Relaxed point defects in YSi2 (P6/mmm)

Each is one defect in a periodic cell, named by the atoms that it adds and removes. Nearby atoms may have rearranged, and its site needn't be the most stable one. Unless it was free, the lattice is the bulk crystal's, which may come from another functional.

P in place of one Y atom (PSi32Y15), relaxed in r2SCAN:
48
Lattice="-6.0985 3.521 -8.0045 2.0328 -10.5629 0 4.0657 -21.1258 16.009" pbc="T T T"
Si -4.023 -4.606 -6.081
Si -4.023 -2.287 -5.971
Y -2.033 -3.521 -4.002
Y -4.087 -0.037 -4.002
Si -1.826 -8.335 -2.055
Si -2.079 -5.961 -2.062
Si -4.123 -4.781 -2.062
Si -2.064 -12.977 -2.034
Si -2.088 -1.255 -1.923
Si 0.316 -9.571 -1.368
Y -2.161 -10.598 0
Y -0.034 -6.913 0
Y -2.111 -3.657 0
P 0 0 0
Si 0.316 -9.571 1.368
Si 1.99 -12.999 1.923
Si -0.056 -11.818 1.923
Si -2.064 -12.977 2.034
Si -0.042 -4.755 2.034
Si -0.046 -16.524 2.062
Si -2.09 -15.344 2.062
Si -1.826 -8.335 2.055
Y 2.033 -10.563 3.92
Y 0 -14.084 4.002
Y -2.054 -10.6 4.002
Y 0.022 -7.005 4.002
Si 1.826 -19.833 5.949
Si 2.09 -12.824 5.942
Si 0.046 -11.644 5.942
Si 0.042 -23.413 5.971
Si 2.064 -15.191 5.971
Si 0.056 -16.35 6.081
Si -1.99 -15.169 6.081
Si -0.316 -18.596 6.637
Y 0.034 -21.255 8.004
Y 2.161 -17.57 8.004
Y 0.078 -13.948 8.004
Y 2.033 -10.563 8.004
Si -0.316 -18.596 9.372
Si 2.088 -26.913 9.928
Si 2.064 -15.191 10.038
Si 4.123 -23.387 10.067
Si 2.079 -22.207 10.067
Si 1.826 -19.833 10.06
Y 2.054 -17.567 12.007
Y 4.066 -21.126 12.089
Si 4.023 -25.881 13.975
Si 4.023 -23.562 14.086

P in place of one Si atom (PSi31Y16), relaxed in r2SCAN:
48
Lattice="-6.0985 3.521 -8.0045 2.0328 -10.5629 0 4.0657 -21.1258 16.009" pbc="T T T"
P -3.711 -4.899 -6.003
Si -4.167 -2.406 -6.003
Y -2.1 -10.557 -3.994
Y -4.044 -7.014 -4.022
Y -2.046 -3.553 -4.022
Si -2.056 -12.933 -2.011
Si 0.008 -9.358 -1.992
Si -2.056 -8.243 -2.02
Si -1.977 -5.9 -1.992
Si -4.009 -4.727 -2.021
Si -2.096 -1.137 -2.001
Y -0.013 -14.057 -0.009
Y -2.072 -10.508 -0.009
Y 0 -7.042 -0.01
Si 0.051 -16.461 2.001
Si -1.969 -15.294 2.001
Si -2.019 -12.947 2.001
Si 1.928 -12.829 2.001
Si -0.077 -11.625 2.001
Si 0.001 -9.272 2.001
Si -2.111 -8.24 2.001
Si -0.018 -4.615 2.001
Y -0.039 -21.071 4.011
Y 2.032 -17.605 4.012
Y -0.013 -14.057 4.011
Si -0.023 -23.496 6.013
Si 2.041 -19.92 5.994
Si -0.024 -18.806 6.023
Si 0.055 -16.463 5.995
Si -1.976 -15.29 6.023
Si 2.045 -15.223 6.023
Si 1.969 -12.873 6.003
Si -0.063 -11.7 6.003
Y 0.022 -28.14 8.024
Y 2.02 -24.679 8.024
Y -0.067 -21.12 7.996
Y 4.036 -21.128 7.996
Y 2.108 -17.648 7.985
Si 2.286 -27.14 10.006
Si 3.944 -23.423 10.006
Si 1.898 -22.288 10.006
Si 2.072 -19.946 10.006
Si -0.012 -18.882 10.006
Si 2.117 -15.195 10.006
Y 4.036 -21.128 12.016
Y 2.108 -17.648 12.027
Si 4.078 -25.786 13.989
Si 4.002 -23.436 14.008
